Relaxed structures: SnClBr

One point defect at a time was put into SnClBr: Br vacancy; H interstitial. The perfect cell has 24 atoms. Its lattice was held, and the atoms relaxed.

A neutral Br vacancy in SnClBr (Pnma), 24-atom cell, spin-polarized, relaxed in r2SCAN+rVV10:
23
Lattice="0 -8.3619 0 8.2995 -4.1809 0 0 4.1809 9.8183" pbc="T T T"
Cl 1.277 -5.293 0.54
Cl 1.277 -0.978 0.54
Sn 7.186 -9.417 1.595
Sn 7.186 -5.216 1.595
Br 4.096 -3.136 1.794
Sn 3.058 -5.451 3.233
Br 0.046 -3.136 3.164
Sn 3.058 -0.82 3.233
Br 8.246 -3.136 3.256
Cl 5.419 -5.344 4.375
Cl 5.419 -0.927 4.375
Cl 2.876 -3.136 5.406
Cl 2.846 -7.317 5.534
Sn 5.219 -3.136 6.449
Br 8.293 -9.427 6.614
Sn 5.295 -7.317 6.568
Br 8.293 -5.206 6.614
Br 4.151 -5.186 8.15
Sn 1.156 -3.136 8.148
Br 4.151 -1.085 8.15
Sn 1.144 1.045 8.215
Cl 7.038 -7.317 9.287
Cl 7.038 -3.136 9.315

A neutral Br vacancy in SnClBr (Pnma), 24-atom cell, spin-polarized, relaxed in rVV10:
23
Lattice="0 -8.4788 0 8.2785 -4.2394 0 0 4.2394 9.8045" pbc="T T T"
Cl 1.317 -5.38 0.535
Cl 1.317 -0.979 0.535
Sn 7.084 -9.56 1.592
Sn 7.084 -5.278 1.592
Br 4.094 -3.18 1.74
Sn 2.922 -5.485 3.229
Br 0.045 -3.18 3.186
Sn 2.922 -0.874 3.229
Br 8.239 -3.18 3.302
Cl 5.422 -5.413 4.354
Cl 5.422 -0.946 4.354
Cl 2.849 -3.18 5.397
Cl 2.813 -7.419 5.533
Sn 5.309 -3.18 6.423
Br 8.263 -9.562 6.58
Sn 5.376 -7.419 6.552
Br 8.263 -5.276 6.58
Sn 1.269 -3.18 8.111
Br 4.149 -5.256 8.173
Br 4.149 -1.103 8.173
Sn 1.233 1.06 8.208
Cl 6.997 -7.419 9.276
Cl 6.969 -3.18 9.333

A neutral H interstitial in SnClBr (Pnma), 24-atom cell, relaxed in r2SCAN+rVV10:
25
Lattice="0 -8.3619 0 8.2995 -4.1809 0 0 4.1809 9.8183" pbc="T T T"
Cl 1.206 -5.319 0.487
Cl 1.188 -1.049 0.514
Br 4.105 -7.376 1.545
Br 4.106 -3.118 1.558
Sn 7.022 -5.268 1.74
Sn 7.022 -9.424 1.754
Sn 2.976 -5.225 3.092
Sn 2.961 -1.09 3.085
Br 8.274 -7.345 3.195
Br 8.222 -3.185 3.23
Cl 5.362 -5.327 4.244
Cl 5.344 -1.006 4.299
Cl 2.876 -3.21 5.313
Cl 2.697 -7.16 5.497
Sn 5.296 -3.202 6.329
H 3.25 -6.282 6.38
Br 8.205 -9.432 6.625
Br 0.038 -1.112 6.602
Sn 5.948 -7.524 6.746
Br 4.13 -5.309 7.945
Br 4.253 -1.09 7.965
Sn 1.262 -3.171 8.213
Sn 1.039 0.942 8.395
Cl 7.024 -7.328 9.211
Cl 6.95 -3.231 9.303

A neutral H interstitial in SnClBr (Pnma), 24-atom cell, relaxed in rVV10:
25
Lattice="0 -8.4788 0 8.2785 -4.2394 0 0 4.2394 9.8045" pbc="T T T"
Cl 1.253 -5.391 0.49
Cl 1.24 -1.075 0.51
Br 4.105 -3.177 1.538
Br 4.103 -7.48 1.559
Sn 6.879 -9.565 1.716
Sn 6.891 -5.339 1.701
Sn 2.841 -5.287 3.102
Sn 2.796 -1.134 3.078
Br 8.266 -7.455 3.2
Br 8.222 -3.23 3.233
Cl 5.371 -5.396 4.276
Cl 5.338 -1.027 4.321
Cl 2.836 -3.244 5.319
Cl 2.677 -7.267 5.486
Sn 5.393 -3.21 6.305
H 3.252 -6.382 6.368
Br 8.217 -9.562 6.579
Br 0.036 -1.132 6.553
Sn 5.985 -7.593 6.694
Br 4.102 -5.383 7.96
Br 4.184 -1.1 7.988
Sn 1.444 -3.209 8.175
Sn 1.126 0.944 8.405
Cl 7.014 -7.438 9.255
Cl 6.907 -3.271 9.283
